Relaxed structures from a DFT study of C substituting for Si at the coincidence interface of Si-terminated CoSi2(111) with N-terminated WC-type TaN(0001)

They can include metastable forms and reference structures, such as a clean host or a free molecule. Learned potentials proposed many of the starting structures, and made any amorphous part.

A slab (CCo35N48Si69Ta36), relaxed in r2SCAN with the first 45 atoms held:
189
Lattice="9.3964 3.255 0 -7.5171 6.51 0 0 0 36.38" pbc="T T F"
Ta 7.834 2.741 13.385
Ta 1.243 6.477 13.397
Ta -1.62 7.061 13.447
Ta -4.402 7.584 13.423
Ta 0.34 1.654 13.502
Ta 5.021 3.206 13.506
Ta 2.19 3.766 13.502
Ta -0.641 4.386 13.514
Ta -3.502 4.877 13.504
Ta 6.88 5.431 13.491
Ta 4.037 5.917 13.502
Ta 3.084 8.672 13.487
N -1.221 1.073 14.719
N 1.466 8.096 14.665
N -2.223 3.815 14.759
N 5.325 4.849 14.752
N -0.349 6.086 14.77
N -5.903 7.038 14.83
N 4.295 7.526 14.759
N -1.121 8.677 14.821
N 3.455 2.626 14.873
N 0.604 3.313 14.901
N 2.375 5.402 14.858
N -3.159 6.54 14.853
Si 0.085 7.573 15.648
Si -4.241 7.507 15.932
Si 1.646 4.193 16.083
Si -0.588 0.895 16.301
Si -2.207 4.074 16.448
Si 5.314 4.475 16.415
Si 3.679 7.435 16.369
Co -2.213 6.383 16.715
Co -6.064 6.495 16.767
Co 6.92 2.899 16.895
Co 3.489 3.047 16.857
Co 1.75 6.306 16.904
Co -0.223 3.015 17.001
Co 5.385 6.49 17.513
Si -0.274 5.268 17.642
Si -4.089 5.486 17.621
Si 1.522 8.485 17.634
Si -2.158 1.924 17.802
Si 5.203 1.877 17.822
Si 1.625 2.029 17.787
Si 3.479 5.184 17.825
N 1.542 0.548 6.513
N 6.242 2.172 6.504
N 3.427 2.716 6.516
N 0.609 3.262 6.521
N -2.211 3.803 6.524
N 8.124 4.349 6.513
N 5.307 4.887 6.523
N 2.492 5.427 6.514
N -0.333 5.969 6.507
N -3.156 6.51 6.512
N 4.364 7.598 6.52
N 1.545 8.142 6.5
Ta 3.112 1.078 7.578
Ta 0.295 1.626 7.587
Ta 7.812 2.709 7.565
Ta 4.995 3.249 7.584
Ta 2.177 3.792 7.588
Ta -0.644 4.336 7.591
Ta -3.465 4.875 7.592
Ta 6.874 5.423 7.594
Ta 4.058 5.961 7.593
Ta 1.237 6.503 7.567
Ta -1.587 7.045 7.571
Ta 3.113 8.674 7.578
N 1.546 0.539 9.144
N 6.243 2.166 9.133
N 3.429 2.708 9.148
N 8.127 4.347 9.144
N 2.493 5.413 9.145
N -0.334 5.957 9.137
N -3.154 6.499 9.143
N 1.551 8.132 9.128
N 0.609 3.253 9.154
N -2.212 3.794 9.157
N 5.308 4.878 9.156
N 4.368 7.585 9.152
Ta 7.815 2.714 10.536
Ta 1.236 6.502 10.54
Ta -1.587 7.046 10.549
Ta 3.113 1.078 10.553
Ta 0.297 1.63 10.57
Ta 4.996 3.251 10.568
Ta 2.177 3.79 10.571
Ta -0.647 4.336 10.576
Ta -3.468 4.873 10.576
Ta 6.873 5.427 10.578
Ta 4.056 5.958 10.578
Ta 3.114 8.673 10.558
N 1.54 0.534 12.001
N -1.255 1.105 11.991
N 6.249 2.165 11.976
N 3.439 2.707 12.006
N 0.612 3.267 12.024
N -2.214 3.808 12.03
N 5.311 4.867 12.024
N 2.49 5.401 11.996
N -0.342 5.971 11.979
N -3.158 6.495 11.992
N 4.35 7.582 12.02
N 1.55 8.13 11.952
Si -2.166 6.246 19.149
Si 7.143 2.968 19.209
Si -5.997 6.288 19.154
Si 1.556 6.273 19.193
Si -0.305 3.002 19.269
Si 3.423 3.01 19.25
Si 5.27 6.144 19.616
Co -4.081 5.128 19.865
Co 1.536 8.445 19.933
Co 1.573 1.893 20.034
Co 5.275 1.867 20.033
Co -0.322 5.182 19.953
Co 3.364 5.135 20.099
Co 7.208 5.122 20.054
Si -0.302 0.817 20.811
Si 5.293 4.005 20.84
Si -2.175 4.083 20.794
Si 1.502 4.055 20.843
Si -4.099 7.281 20.785
Si -0.327 7.335 20.761
Si 3.383 7.362 20.779
Si 1.549 1.889 22.336
Si 5.299 1.876 22.334
Si -4.085 5.137 22.261
Si -0.338 5.154 22.29
Si 1.54 8.433 22.288
Si 3.381 5.127 22.381
Si 7.174 5.139 22.352
Co -0.335 0.835 23.122
Co 5.281 4.049 23.102
Co -2.205 4.058 23.087
Co -4.094 7.289 23.073
Co -0.319 7.315 23.052
Co 3.416 7.336 23.06
Co 1.492 4.042 23.157
Si 7.178 2.967 23.821
Si -5.972 6.231 23.848
Si -2.203 6.232 23.832
Si 1.549 6.242 23.846
Si 5.288 6.237 23.821
Si 3.401 2.953 23.86
Si -0.363 2.973 23.958
Si -0.311 7.316 25.343
Si -0.338 0.808 25.407
Si 1.512 4.027 25.432
Si 5.261 4.039 25.374
Si -2.205 4.073 25.373
Si -4.072 7.312 25.376
Si 3.417 7.33 25.375
Co 7.175 2.941 26.11
Co -2.186 6.241 26.143
Co 5.295 6.247 26.12
Co 3.39 2.977 26.179
Co 1.549 6.213 26.154
Co -5.965 6.253 26.152
Co -0.393 2.957 26.452
Si 7.074 5.065 26.767
Si 1.561 1.861 26.949
Si 5.298 1.897 26.906
Si -4.081 5.169 26.909
Si -0.326 5.206 26.855
Si 3.447 5.164 26.935
Si 1.569 8.378 26.894
C -0.052 2.395 28.243
Si 7.279 3 28.394
Si -2.102 6.22 28.438
Si 5.42 6.281 28.422
Si 3.502 2.99 28.469
Si 1.55 6.073 28.481
Si -5.91 6.233 28.451
Co -0.173 4.139 28.848
Co -1.828 2.073 28.939
Co 5.4 1.894 29.199
Co 1.48 1.998 29.233
Co -4.002 5.231 29.214
Co 3.588 5.179 29.233
Co 1.615 8.29 29.179
Si -0.262 0.66 29.828
Si -2.216 4.12 29.828
Si 5.516 4.128 29.761
Si 3.558 7.342 29.801
Si -4.096 7.4 29.84
Si -0.265 7.431 29.869
Si 1.843 4.087 29.997

A slab (CCo35N48Si69Ta36), relaxed in r2SCAN with the first 45 atoms held:
189
Lattice="9.3964 3.255 0 -7.5171 6.51 0 0 0 36.38" pbc="T T F"
Ta 7.834 2.741 13.385
Ta 1.243 6.477 13.397
Ta -1.62 7.061 13.447
Ta -4.402 7.584 13.423
Ta 0.34 1.654 13.502
Ta 5.021 3.206 13.506
Ta 2.19 3.766 13.502
Ta -0.641 4.386 13.514
Ta -3.502 4.877 13.504
Ta 6.88 5.431 13.491
Ta 4.037 5.917 13.502
Ta 3.084 8.672 13.487
N -1.221 1.073 14.719
N 1.466 8.096 14.665
N -2.223 3.815 14.759
N 5.325 4.849 14.752
N -0.349 6.086 14.77
N -5.903 7.038 14.83
N 4.295 7.526 14.759
N -1.121 8.677 14.821
N 3.455 2.626 14.873
N 0.604 3.313 14.901
N 2.375 5.402 14.858
N -3.159 6.54 14.853
Si 0.085 7.573 15.648
Si -4.241 7.507 15.932
Si 1.646 4.193 16.083
Si -0.588 0.895 16.301
Si -2.207 4.074 16.448
Si 5.314 4.475 16.415
Si 3.679 7.435 16.369
Co -2.213 6.383 16.715
Co -6.064 6.495 16.767
Co 6.92 2.899 16.895
Co 3.489 3.047 16.857
Co 1.75 6.306 16.904
Co -0.223 3.015 17.001
Co 5.385 6.49 17.513
Si -0.274 5.268 17.642
Si -4.089 5.486 17.621
Si 1.522 8.485 17.634
Si -2.158 1.924 17.802
Si 5.203 1.877 17.822
Si 1.625 2.029 17.787
Si 3.479 5.184 17.825
N 1.541 0.548 6.512
N 6.242 2.173 6.504
N 3.427 2.716 6.516
N 0.609 3.263 6.521
N -2.211 3.803 6.524
N 8.123 4.35 6.513
N 5.307 4.887 6.523
N 2.491 5.428 6.514
N -0.334 5.97 6.507
N -3.156 6.51 6.512
N 4.363 7.599 6.519
N 1.545 8.142 6.5
Ta 3.111 1.079 7.578
Ta 0.294 1.626 7.587
Ta 7.811 2.71 7.564
Ta 4.994 3.25 7.584
Ta 2.177 3.793 7.588
Ta -0.644 4.336 7.591
Ta -3.465 4.875 7.592
Ta 6.874 5.423 7.594
Ta 4.057 5.961 7.593
Ta 1.237 6.504 7.567
Ta -1.587 7.045 7.571
Ta 3.113 8.675 7.578
N 1.546 0.54 9.144
N 6.243 2.166 9.133
N 3.429 2.708 9.148
N 8.127 4.347 9.144
N 2.493 5.414 9.145
N -0.334 5.957 9.137
N -3.154 6.5 9.143
N 1.55 8.132 9.128
N 0.609 3.253 9.154
N -2.212 3.794 9.157
N 5.308 4.878 9.156
N 4.368 7.585 9.152
Ta 7.814 2.714 10.536
Ta 1.236 6.502 10.54
Ta -1.587 7.046 10.549
Ta 3.112 1.078 10.553
Ta 0.297 1.63 10.57
Ta 4.996 3.251 10.568
Ta 2.177 3.79 10.571
Ta -0.648 4.337 10.576
Ta -3.468 4.873 10.576
Ta 6.873 5.427 10.578
Ta 4.056 5.958 10.578
Ta 3.114 8.674 10.558
N 1.54 0.534 12.001
N -1.255 1.105 11.991
N 6.249 2.165 11.976
N 3.439 2.707 12.006
N 0.612 3.267 12.024
N -2.214 3.808 12.03
N 5.311 4.867 12.024
N 2.49 5.401 11.996
N -0.342 5.971 11.979
N -3.158 6.495 11.992
N 4.35 7.582 12.02
N 1.55 8.13 11.952
Si -2.166 6.256 19.146
Si 3.429 3.011 19.247
Si 7.142 2.97 19.209
Si -5.992 6.285 19.153
Si 1.558 6.271 19.192
Si -0.309 3.002 19.268
Si 5.284 6.144 19.616
Co -4.069 5.131 19.873
Co 1.535 8.444 19.926
Co 1.576 1.892 20.024
Co 5.276 1.88 20.039
Co -0.328 5.187 19.951
Co 3.379 5.137 20.09
Co 7.207 5.122 20.074
Si -0.295 0.816 20.795
Si -2.165 4.084 20.809
Si 1.503 4.061 20.799
Si -4.096 7.287 20.791
Si -0.331 7.339 20.761
Si 3.39 7.368 20.754
Si 5.292 4.011 20.876
Si 1.545 1.898 22.318
Si 5.29 1.879 22.336
Si -4.054 5.132 22.266
Si -0.327 5.169 22.286
Si 1.542 8.418 22.267
Si 3.409 5.13 22.361
Si 7.158 5.117 22.373
Co 3.441 7.32 23.025
Co -0.335 0.811 23.098
Co -2.165 4.04 23.124
Co 1.525 4.073 23.09
Co -4.098 7.297 23.084
Co -0.333 7.333 23.057
Co 5.246 4.03 23.181
Si 7.179 2.974 23.837
Si -5.974 6.199 23.772
Si -2.204 6.232 23.819
Si 5.308 6.243 23.825
Si 1.548 6.28 23.802
Si 3.362 2.937 23.914
Si -0.298 2.955 23.92
Si 1.541 4.227 25.299
Si 3.466 7.276 25.336
Si -0.344 0.775 25.379
Si -2.128 4.036 25.423
Si -4.116 7.272 25.372
Si -0.339 7.35 25.363
Si 5.164 4.009 25.453
Co -5.991 6.178 26.049
Co 7.105 3.016 26.138
Co -2.2 6.23 26.122
Co 5.37 6.189 26.134
Co 1.553 6.283 26.116
Co 0.123 2.815 26.346
Co 2.983 2.821 26.335
C 1.559 1.481 26.599
Si -2.122 1.916 26.925
Si 5.236 1.898 26.913
Si -4.088 5.123 26.861
Si -0.312 5.184 26.926
Si 3.421 5.19 26.927
Si 1.502 8.428 26.887
Si -5.973 6.262 28.317
Co 1.554 2.037 28.424
Si 7.164 3.056 28.441
Si -2.195 6.319 28.427
Si 1.545 6.345 28.427
Si 5.322 6.307 28.443
Si -0.392 3.143 28.548
Si 3.501 3.138 28.546
Co -4.115 5.253 29.146
Co -2.181 2.003 29.207
Co 5.289 1.993 29.201
Co -0.343 5.262 29.22
Co 3.438 5.256 29.218
Co 1.568 8.516 29.172
Si -4.168 7.423 29.637
Si -0.255 0.917 29.654
Si 1.55 4.176 29.745
Si 3.43 7.422 29.832
Si -2.26 4.184 29.868
Si 5.343 4.181 29.889
Si -0.317 7.441 29.863
